Relaxed crystal structures

Mg2ZnTe3 (Cmc21), relaxed in HSE06:
{"group": "Cmc2_1", "cell": {"a": 13.504, "b": 7.792, "c": 7.335}, "sites": [["Mg", "8b", 0.1651, 0.1679, 0], ["Zn", "4a", 0, 0.3379, 0.5008], ["Te", "4a", 0, 0.3445, 0.8656], ["Te", "8b", 0.1608, 0.1731, 0.3815]]}

Zn2I3Br (Cmc21), relaxed in HSE06:
{"group": "Cmc2_1", "cell": {"a": 8.192, "b": 16.674, "c": 7.109}, "sites": [["Zn", "8b", 0.2459, 0.0707, 0], ["Br", "4a", 0, 0.1432, 0.8939], ["I", "4a", 0, 0.6557, 0.8833], ["I", "8b", 0.2491, 0.0759, 0.371]]}

Pt2BrCl3 (Cmc21), relaxed in HSE06:
{"group": "Cmc2_1", "cell": {"a": 7.524, "b": 13.055, "c": 7.618}, "sites": [["Pt", "8b", 0.2549, 0.0009, 0], ["Br", "4a", 0, 0.0975, 0.8958], ["Cl", "4a", 0, 0.4105, 0.0981], ["Cl", "8b", 0.2543, 0.099, 0.2511]]}

PbPtCl4 (Cmc21), relaxed in HSE06:
{"group": "Cmc2_1", "cell": {"a": 6.858, "b": 11.228, "c": 9.372}, "sites": [["Pb", "4a", 0, 0.939, 0], ["Pt", "4a", 0, 0.6236, -0.134], ["Cl", "8b", 0.2632, -0.008, 0.2594], ["Cl", "8b", 0.2662, 0.2359, 0.9766]]}

BaPdCl4 (Cmc21), relaxed in HSE06:
{"group": "Cmc2_1", "cell": {"a": 6.819, "b": 14.794, "c": 6.963}, "sites": [["Ba", "4a", 0, 0.8735, 0], ["Pd", "4a", 0, 0.6177, 0.0103], ["Cl", "8b", 0.2606, 0.0376, 0.1739], ["Cl", "8b", 0.2641, 0.2029, 0.8578]]}

Cd2I2BrCl (Cmc21), relaxed in HSE06:
{"group": "Cmc2_1", "cell": {"a": 8.423, "b": 16.197, "c": 7.393}, "sites": [["Cd", "8b", 0.2485, 0.073, 0], ["Cl", "4a", 0, 0.1424, 0.8849], ["Br", "4a", 0, 0.6525, 0.8739], ["I", "8b", 0.2498, 0.0901, 0.377]]}

Pt2BrCl3 (Cmc21), relaxed in HSE06:
{"group": "Cmc2_1", "cell": {"a": 13.164, "b": 12.7, "c": 4.551}, "sites": [["Pt", "8b", 0.1326, 0.253, 0], ["Br", "4a", 0, 0.3569, 0.2313], ["Cl", "4a", 0, 0.1603, 0.7933], ["Cl", "8b", 0.2543, 0.3503, 0.2396]]}

Zn2I2BrCl (Cmc21), relaxed in HSE06:
{"group": "Cmc2_1", "cell": {"a": 7.883, "b": 15.942, "c": 7.027}, "sites": [["Zn", "8b", 0.2467, 0.0711, 0], ["Cl", "4a", 0, 0.1383, 0.8969], ["Br", "4a", 0, 0.6478, 0.8868], ["I", "8b", 0.2498, 0.0826, 0.373]]}

Zn2Br2ClF (Cmc21), relaxed in HSE06:
{"group": "Cmc2_1", "cell": {"a": 7.238, "b": 14.929, "c": 6.531}, "sites": [["Zn", "8b", 0.2433, 0.072, 0], ["F", "4a", 0, 0.1163, 0.9288], ["Cl", "4a", 0, 0.6498, 0.8874], ["Br", "8b", 0.2501, 0.08, 0.3718]]}

Zn2I3F (Cmc21), relaxed in HSE06:
{"group": "Cmc2_1", "cell": {"a": 7.752, "b": 16.642, "c": 7.125}, "sites": [["Zn", "8b", 0.2326, 0.0682, 0], ["F", "4a", 0, 0.1054, 0.9407], ["I", "4a", 0, 0.6551, 0.879], ["I", "8b", 0.2495, 0.0781, 0.3686]]}

Zn2I3F (Cmc21), relaxed in HSE06:
{"group": "Cmc2_1", "cell": {"a": 11.558, "b": 15.489, "c": 5.935}, "sites": [["Zn", "8b", 0.1338, 0.2749, 0], ["I", "4a", 0, 0.3834, 0.7762], ["F", "4a", 0, 0.2246, 0.1502], ["I", "8b", 0.2804, 0.3526, 0.2626]]}

Cd2I3Br (Cmc21), relaxed in HSE06:
{"group": "Cmc2_1", "cell": {"a": 13.522, "b": 14.387, "c": 6.171}, "sites": [["Cd", "8b", 0.134, 0.2585, 0], ["I", "4a", 0, 0.3715, 0.7685], ["Br", "4a", 0, 0.1623, 0.2201], ["I", "8b", 0.2583, 0.3704, 0.253]]}
